Relaxed structures from a DFT study of GaCl3 adsorbed on hydroxylated α-Al2O3(0001), with 15.3 bridging OH per nm²

They can include metastable forms and reference structures, such as a clean host or a free molecule. Learned potentials proposed many of the starting structures, and made any amorphous part.

A slab (Al49Cl3GaH21O84), relaxed in r2SCAN+rVV10 with the first 35 atoms held:
158
Lattice="12.5758 0 0 -6.2879 10.891 0 0 0 28" pbc="T T F"
Al 0.001 0 5
Al 8.085 1.556 5
Al 3.594 3.112 5
Al -0.897 4.668 5
Al 7.187 6.224 5
Al 2.696 7.78 5
Al -1.796 9.335 5
O 11.002 0.59 5.137
O 1.299 1.069 5.137
O 3.871 1.453 5.137
O 6.511 2.146 5.137
O 9.383 2.625 5.137
O -0.621 3.009 5.137
O 2.019 3.702 5.137
O 4.892 4.181 5.137
O 7.464 4.565 5.137
O -2.472 5.258 5.137
O 0.401 5.737 5.137
O 2.972 6.121 5.137
O 5.612 6.814 5.137
O -4.091 7.293 5.137
O -1.519 7.677 5.137
O 1.121 8.369 5.137
O 3.994 8.848 5.137
O 6.565 9.233 5.137
O -3.37 9.925 5.137
O -0.498 10.404 5.137
O 2.074 10.789 5.137
Al 5.391 1.038 6.002
Al 0.899 2.594 6.002
Al 8.984 4.149 6.002
Al 4.492 5.705 6.002
Al 0.001 7.261 6.002
Al -4.49 8.817 6.002
Al 3.594 10.373 6.002
Al 2.694 0.522 6.28
Al 10.779 2.074 6.28
Al 6.288 3.631 6.282
Al 1.799 5.187 6.281
Al -2.695 6.741 6.28
Al 5.39 8.298 6.282
Al 0.902 9.855 6.281
O 4.269 0.066 7.282
O 6.786 0.558 7.279
O 9.596 0.932 7.276
O -0.216 1.623 7.277
O 2.299 2.114 7.278
O 5.105 2.486 7.281
O 7.868 3.176 7.283
O 10.381 3.669 7.273
O 0.615 4.045 7.275
O 3.381 4.732 7.277
O 5.894 5.224 7.278
O 8.699 5.603 7.28
O -1.117 6.29 7.286
O 1.398 6.781 7.274
O 4.21 7.155 7.276
O 6.974 7.848 7.282
O -3.091 8.347 7.285
O -0.287 8.71 7.282
O 2.481 9.4 7.276
O 4.996 9.894 7.275
O -4.77 10.268 7.287
Al 12.572 0.004 8.147
Al -0.894 4.658 8.147
Al -1.794 9.344 8.135
Al 8.087 1.549 8.16
Al 3.593 3.113 8.156
Al 7.183 6.223 8.151
Al 2.7 7.776 8.152
Al 5.393 1.048 8.617
Al 0.899 2.598 8.613
Al 8.97 4.131 8.604
Al 4.492 5.702 8.617
Al 0.009 7.259 8.608
Al -4.497 8.831 8.618
Al 3.591 10.371 8.612
O 1.313 8.258 9.447
O 8.36 0.121 9.459
O 11.184 0.478 9.458
O 1.107 0.959 9.456
O 3.873 1.661 9.475
O 6.699 2.037 9.471
O 9.198 2.514 9.464
O -0.622 3.234 9.462
O 2.211 3.596 9.452
O 4.715 4.07 9.469
O 7.477 4.798 9.475
O -2.292 5.124 9.452
O 0.208 5.63 9.465
O 2.971 6.341 9.458
O 5.805 6.702 9.46
O 8.313 7.207 9.466
O -1.55 7.896 9.466
O 3.813 8.74 9.457
O 6.567 9.46 9.472
O -3.194 9.815 9.533
O -0.689 10.3 9.459
Al -2.698 6.685 10.298
Al 2.668 0.546 10.389
Al 10.778 2.074 10.394
Al 6.3 3.629 10.414
Al 1.805 5.183 10.395
Al 5.383 8.295 10.397
Al 0.931 9.855 10.399
Al 12.541 0.009 10.711
Al 8.063 1.57 10.741
Al 3.586 3.137 10.73
Al -0.914 4.687 10.729
Al 7.163 6.252 10.729
Al 2.674 7.796 10.724
Al -1.749 9.344 10.686
O 2.44 2.012 11.548
O -0.22 8.867 11.499
O 6.921 0.443 11.593
O 9.613 1.106 11.56
O -0.42 1.543 11.607
H 0.322 2.171 11.625
O 5.117 2.647 11.58
O 7.673 3.098 11.63
O -2.058 3.576 11.596
O 0.617 4.221 11.569
O 3.166 4.654 11.621
O 6.052 5.11 11.607
O 8.73 5.894 11.582
O -1.33 6.265 11.574
O 1.529 6.671 11.583
H -0.541 6.84 11.567
O 4.208 7.311 11.558
O 6.723 7.755 11.609
O 2.294 9.322 11.61
O 5.135 9.782 11.607
H 8.441 3.691 11.675
H 3.905 5.284 11.664
H 3.055 9.924 11.653
O -4.782 10.495 11.664
O -2.214 10.83 11.712
H 4.793 0.596 11.823
H 7.428 8.377 11.826
O -2.79 8.401 11.905
H -2.254 7.737 12.372
H -0.118 9.017 12.45
H 1.414 0.146 12.464
H 7.17 0.173 12.481
H 9.792 1.266 12.486
H 2.607 1.832 12.489
H 5.252 2.868 12.503
H -1.744 3.32 12.466
H 0.815 4.397 12.489
H 6.383 4.868 12.475
H 8.826 6.221 12.481
H 1.831 6.439 12.464
H 4.398 7.522 12.473
H 5.481 9.534 12.469
Ga -2.933 9.816 13.406
Cl 2.666 0.869 14.338
Cl -4.383 8.479 14.417
Cl -0.964 9.485 14.386
